Relaxed structures from a DFT study of an adlayer of SiF on Si-terminated C54-TiSi2(111)

They can include metastable forms and reference structures, such as a clean host or a free molecule. Learned potentials proposed many of the starting structures, and made any amorphous part.

A slab (F18Si66Ti24), relaxed in rev-vdW-DF2 with the first 30 atoms held:
108
Lattice="11.8869 0 0 -3.2621 11.4608 0 0 0 25" pbc="T T F"
Si 0.07 2.651 6
Si 6.014 2.651 6
Si 2.945 6.471 6
Si 8.889 6.471 6
Si -0.123 10.292 6
Si 5.82 10.292 6
Si 3.042 1.896 6.934
Si 8.986 1.896 6.934
Si -0.026 5.716 6.934
Si 5.917 5.716 6.934
Si 2.849 9.536 6.934
Si 8.792 9.536 6.934
Ti 5.072 0.384 7.256
Ti 11.016 0.384 7.256
Ti 2.004 4.204 7.256
Ti 7.947 4.204 7.256
Ti -1.065 8.024 7.256
Ti 4.879 8.024 7.256
Ti -0.968 3.448 8.19
Ti 4.975 3.448 8.19
Ti 1.907 7.269 8.19
Ti 7.85 7.269 8.19
Ti -1.162 11.089 8.19
Ti 4.782 11.089 8.19
Si 1.062 1.936 8.512
Si 7.005 1.936 8.512
Si 3.937 5.757 8.512
Si 9.88 5.757 8.512
Si 0.868 9.577 8.512
Si 6.812 9.577 8.512
Si 3.98 1.198 9.41
Si 9.974 1.186 9.401
Si 0.877 5.048 9.402
Si 6.874 5.025 9.41
Si 3.806 8.848 9.424
Si -2.166 8.871 9.449
Si -0.215 7.324 9.637
Si 8.856 3.423 9.668
Si 2.857 3.503 9.703
Si 5.801 7.271 9.718
Si 2.707 11.093 9.738
Si 8.701 11.087 9.766
Si -0.011 2.736 10.614
Si 5.972 2.654 10.622
Si 2.95 6.549 10.646
Si 8.773 6.506 10.631
Si -0.249 10.301 10.624
Si 5.775 10.307 10.633
Ti 7.981 1.107 10.963
Ti 1.963 1.209 10.962
Ti -1.133 4.966 10.997
Ti 7.714 8.77 11.043
Ti 4.901 4.946 11.066
Ti 1.834 8.799 11.076
Si 0.772 6.531 11.777
Si 3.873 2.657 11.883
Ti 7.908 4.164 11.889
Ti -1.242 8.066 11.917
Ti 4.929 0.34 12.02
Ti 11.029 0.276 12.016
Si 9.917 2.605 12.05
Ti 4.907 7.966 12.028
Si 3.771 10.312 12.106
Ti 1.776 4.173 12.172
Si 6.876 6.484 12.211
Si -1.353 10.951 12.801
Si 6.996 2.024 13.009
Si 0.546 2.079 13.079
Si 3.802 5.679 13.209
Si 0.562 9.533 13.166
Si 5.764 4.016 13.285
Si 9.057 6.123 13.311
Si 8.772 0.41 13.403
Si 2.742 7.966 13.365
Si 8.881 9.344 13.364
Si 6.49 9.665 13.353
Si -0.296 4.291 13.989
Si 4.762 1.915 14.13
Si 9.275 3.884 14.053
Si 1.537 5.937 14.129
Si -0.577 7.033 14.053
Si 3.279 11.425 14.207
Si 2.595 2.863 14.322
F 9.261 1.308 14.74
Si 5.836 7.679 14.741
F 0.641 9.463 14.811
Si 2.147 0.543 14.934
F 3.024 8.561 14.861
F 6.109 4.615 15.072
Si -0.146 0.789 15.177
Si 8.042 6.919 15.341
Si 4.755 5.721 15.404
F 8.728 3.641 15.548
F -0.007 4.159 15.597
F -0.86 7.264 15.641
F 5.238 1.97 15.691
F 1.98 6.016 15.696
Si 7.079 10.415 15.657
F 3.093 11.007 15.733
F 2.532 3.439 15.838
Si 8.87 9.008 15.774
F 5.361 8.635 16.017
F 3.11 0.204 16.17
F -0.518 1.826 16.35
F 7.938 5.967 16.639
F -1.815 9.44 16.748
F 4.397 5.238 16.868
F 6.177 10.924 16.881

A slab (F18Si66Ti24), relaxed in rev-vdW-DF2 with the first 30 atoms held:
108
Lattice="11.8869 0 0 -3.2621 11.4608 0 0 0 25" pbc="T T F"
Si 0.07 2.651 6
Si 6.014 2.651 6
Si 2.945 6.471 6
Si 8.889 6.471 6
Si -0.123 10.292 6
Si 5.82 10.292 6
Si 3.042 1.896 6.934
Si 8.986 1.896 6.934
Si -0.026 5.716 6.934
Si 5.917 5.716 6.934
Si 2.849 9.536 6.934
Si 8.792 9.536 6.934
Ti 5.072 0.384 7.256
Ti 11.016 0.384 7.256
Ti 2.004 4.204 7.256
Ti 7.947 4.204 7.256
Ti -1.065 8.024 7.256
Ti 4.879 8.024 7.256
Ti -0.968 3.448 8.19
Ti 4.975 3.448 8.19
Ti 1.907 7.269 8.19
Ti 7.85 7.269 8.19
Ti -1.162 11.089 8.19
Ti 4.782 11.089 8.19
Si 1.062 1.936 8.512
Si 7.005 1.936 8.512
Si 3.937 5.757 8.512
Si 9.88 5.757 8.512
Si 0.868 9.577 8.512
Si 6.812 9.577 8.512
Si 3.968 1.203 9.44
Si 9.973 1.194 9.409
Si 0.917 5.041 9.424
Si 6.856 5.02 9.42
Si -2.139 8.848 9.445
Si 3.809 8.856 9.424
Si 8.845 3.429 9.654
Si 2.877 3.494 9.73
Si -0.185 7.277 9.664
Si 5.785 7.268 9.653
Si 2.684 11.1 9.741
Si 8.705 11.083 9.75
Si -0.007 2.723 10.592
Si 5.952 2.692 10.638
Si 8.799 6.492 10.59
Si -0.277 10.302 10.626
Si 5.77 10.326 10.616
Si 2.91 6.521 10.681
Ti 7.957 1.141 10.965
Ti -1.083 4.975 10.995
Ti 1.801 8.807 11.035
Ti 7.736 8.787 11.026
Ti 1.97 1.205 11.057
Ti 4.925 4.995 11.15
Ti 7.917 4.153 11.883
Ti -1.278 7.957 11.877
Ti 4.948 8.091 11.877
Ti 10.966 0.261 11.966
Si 9.91 2.618 12.023
Si 3.86 2.757 12.021
Si 0.824 6.563 12.05
Ti 4.919 0.382 12.146
Ti 1.76 4.137 12.135
Si 6.889 6.501 12.05
Si 3.763 10.374 12.05
Si -1.659 10.717 12.6
Si 6.926 2.041 13.044
Si 0.427 2.102 13.098
Si 0.454 9.343 13.112
Si 2.841 8.13 13.23
Si 8.796 0.426 13.357
Si 8.841 6.097 13.379
Si 4.34 6.169 13.437
Si 8.862 9.07 13.438
Si 5.904 4.181 13.535
Si 6.52 9.622 13.475
Si 2.071 5.918 14.035
Si -0.74 6.654 14.015
Si 9.275 3.865 14.111
Si -0.28 4.298 14.09
Si 4.811 2.083 14.217
Si 3.449 11.391 14.265
Si 0.161 11.446 14.362
Si 2.776 3.355 14.48
F 9.329 1.3 14.703
Si 5.75 7.578 14.716
F 0.482 8.711 14.657
F 2.975 8.884 14.68
F 6.346 4.638 15.052
Si -0.201 1.06 15.301
Si 7.901 6.844 15.457
Si 2.067 1.42 15.631
F 8.713 3.576 15.591
F 0.3 4.108 15.619
F 1.739 6.322 15.56
F -1.033 6.899 15.605
F 3.317 4.269 15.739
Si 7.297 10.475 15.66
F 0.855 10.857 15.72
F 5.291 1.938 15.766
Si 8.924 8.895 15.824
F 3.498 11.119 15.833
F 5.011 8.135 16.039
F 11.01 2.003 16.424
F -1.663 9.251 16.693
F 7.884 5.95 16.786
F 6.245 10.743 16.841
F 2.569 1.445 17.155

A slab (F18Si66Ti24), relaxed in rev-vdW-DF2 with the first 30 atoms held:
108
Lattice="11.8869 0 0 -3.2621 11.4608 0 0 0 25" pbc="T T F"
Si 0.07 2.651 6
Si 6.014 2.651 6
Si 2.945 6.471 6
Si 8.889 6.471 6
Si -0.123 10.292 6
Si 5.82 10.292 6
Si 3.042 1.896 6.934
Si 8.986 1.896 6.934
Si -0.026 5.716 6.934
Si 5.917 5.716 6.934
Si 2.849 9.536 6.934
Si 8.792 9.536 6.934
Ti 5.072 0.384 7.256
Ti 11.016 0.384 7.256
Ti 2.004 4.204 7.256
Ti 7.947 4.204 7.256
Ti -1.065 8.024 7.256
Ti 4.879 8.024 7.256
Ti -0.968 3.448 8.19
Ti 4.975 3.448 8.19
Ti 1.907 7.269 8.19
Ti 7.85 7.269 8.19
Ti -1.162 11.089 8.19
Ti 4.782 11.089 8.19
Si 1.062 1.936 8.512
Si 7.005 1.936 8.512
Si 3.937 5.757 8.512
Si 9.88 5.757 8.512
Si 0.868 9.577 8.512
Si 6.812 9.577 8.512
Si 3.99 1.228 9.392
Si 9.969 1.195 9.407
Si 0.879 5.037 9.41
Si 6.864 5.029 9.406
Si 3.814 8.845 9.401
Si -2.188 8.872 9.415
Si 8.858 3.428 9.662
Si 2.87 3.499 9.72
Si -0.238 7.342 9.654
Si 5.794 7.282 9.706
Si 2.701 11.098 9.721
Si 8.668 11.112 9.74
Si 5.945 2.656 10.615
Si 8.774 6.502 10.61
Si -0.112 10.398 10.607
Si 0.02 2.721 10.745
Si 2.937 6.501 10.657
Si 5.801 10.318 10.681
Ti 7.955 1.123 10.954
Ti 2.007 1.178 10.997
Ti -1.123 4.978 10.994
Ti 1.845 8.79 10.992
Ti 4.901 4.931 11.063
Ti 7.768 8.801 11.101
Ti 7.904 4.146 11.85
Si 0.772 6.53 11.762
Si 3.878 2.667 11.937
Ti 4.981 0.377 12.044
Ti -1.34 7.963 12.009
Ti 4.866 7.958 12.008
Ti 10.969 0.329 12.072
Si 9.873 2.62 12.072
Ti 1.874 4.267 12.121
Si 6.864 6.441 12.085
Si 3.78 10.299 12.055
Si -1.992 10.468 12.096
Si 0.431 9.548 12.892
Si 6.886 2.022 13.007
Si 1.038 1.954 13.212
Si 3.938 5.855 13.232
Si 9.001 6.178 13.279
Si 2.596 8.079 13.339
Si 8.882 0.549 13.449
Si 5.87 4.196 13.446
Si 6.384 9.639 13.425
Si 8.785 9.185 13.639
Si 0.046 4.047 14.023
Si 9.558 4.015 13.99
Si 4.755 1.957 14.226
Si 1.439 6.143 14.208
Si 3.495 11.362 14.189
Si 3.34 3.862 14.397
Si -0.577 7.376 14.479
Si 5.736 7.486 14.481
Si 0.433 11.199 14.534
F 2.806 8.894 14.748
Si 11.341 0.598 14.855
F 8.998 1.36 14.907
F 6.35 4.642 14.954
Si 1.752 0.766 15.184
Si 7.865 6.75 15.348
F 9.056 3.795 15.5
F -0.135 8.572 15.499
F 0.367 4.04 15.621
F 5.39 1.966 15.729
F 2.067 6.162 15.706
F -1.33 6.492 15.656
F 4.836 7.662 15.816
Si 6.86 10.283 15.793
F 3.608 11.098 15.757
F 11.152 1.84 15.899
F 1.122 10.774 15.921
F 3.099 3.876 15.979
Si 8.598 8.84 16.022
F 2.081 1.428 16.61
F 7.771 5.859 16.677
F 5.863 10.498 17.023
F -2.166 9.15 17.122

A slab (F18Si66Ti24), relaxed in rev-vdW-DF2 with the first 30 atoms held:
108
Lattice="11.8869 0 0 -3.2621 11.4608 0 0 0 25" pbc="T T F"
Si 0.07 2.651 6
Si 6.014 2.651 6
Si 2.945 6.471 6
Si 8.889 6.471 6
Si -0.123 10.292 6
Si 5.82 10.292 6
Si 3.042 1.896 6.934
Si 8.986 1.896 6.934
Si -0.026 5.716 6.934
Si 5.917 5.716 6.934
Si 2.849 9.536 6.934
Si 8.792 9.536 6.934
Ti 5.072 0.384 7.256
Ti 11.016 0.384 7.256
Ti 2.004 4.204 7.256
Ti 7.947 4.204 7.256
Ti -1.065 8.024 7.256
Ti 4.879 8.024 7.256
Ti -0.968 3.448 8.19
Ti 4.975 3.448 8.19
Ti 1.907 7.269 8.19
Ti 7.85 7.269 8.19
Ti -1.162 11.089 8.19
Ti 4.782 11.089 8.19
Si 1.062 1.936 8.512
Si 7.005 1.936 8.512
Si 3.937 5.757 8.512
Si 9.88 5.757 8.512
Si 0.868 9.577 8.512
Si 6.812 9.577 8.512
Si 3.97 1.22 9.374
Si 9.976 1.188 9.409
Si 0.889 5.035 9.405
Si 6.863 5.022 9.398
Si -2.185 8.882 9.422
Si 3.79 8.856 9.4
Si -0.235 7.317 9.615
Si 8.859 3.425 9.66
Si 2.873 3.502 9.727
Si 5.777 7.27 9.693
Si 2.675 11.111 9.771
Si 8.694 11.113 9.787
Si 5.952 2.686 10.614
Si 8.769 6.495 10.595
Si -0.261 10.312 10.588
Si 0.017 2.716 10.738
Si 2.942 6.52 10.655
Si 5.791 10.328 10.669
Ti 7.949 1.126 10.937
Ti 2.007 1.21 10.973
Ti -1.127 4.963 10.982
Ti 1.825 8.803 11.023
Ti 7.717 8.771 11.046
Ti 4.906 4.943 11.055
Si 0.753 6.537 11.733
Si 3.897 2.685 11.949
Ti 7.924 4.152 11.865
Ti -1.333 8.016 11.889
Ti 4.887 7.966 12.004
Si 3.776 10.31 12.047
Ti 10.998 0.324 12.08
Si 9.883 2.603 12.063
Ti 1.86 4.253 12.145
Si 6.871 6.454 12.072
Ti 4.877 0.299 12.303
Si -1.609 10.782 12.529
Si 6.856 2.002 12.987
Si 0.394 9.438 12.984
Si 1.088 1.961 13.232
Si 3.945 5.842 13.226
Si 8.995 6.134 13.287
Si 2.663 8.042 13.328
Si 8.863 0.562 13.423
Si 5.853 4.183 13.438
Si 8.759 9.293 13.44
Si 6.356 9.699 13.384
Si 9.486 3.959 14.021
Si -0.029 4.081 13.967
Si -0.675 6.995 14.034
Si 1.479 6.087 14.126
Si 3.469 11.351 14.191
Si 4.739 2.084 14.32
Si 3.264 3.872 14.455
Si 5.805 7.531 14.453
F 2.869 8.843 14.745
Si 11.409 0.647 14.833
F 8.995 1.355 14.888
F 6.352 4.73 14.911
Si 0.536 11.184 14.86
F 0.322 9.428 14.951
Si 1.827 0.85 15.259
Si 7.933 6.846 15.339
F 9.02 3.798 15.55
F 0.289 4.101 15.572
F -1.017 7.19 15.62
F 5.567 2.101 15.726
F 1.901 6.248 15.68
Si 6.95 10.287 15.743
F 3.656 11.047 15.747
F 4.903 7.619 15.796
Si 8.78 8.934 15.819
F 11.142 1.872 15.878
F 3.015 4.022 16.03
F 1.202 11.221 16.322
F 1.996 1.573 16.685
F 7.829 5.966 16.673
F -1.894 9.39 16.772
F 5.988 10.449 17.009
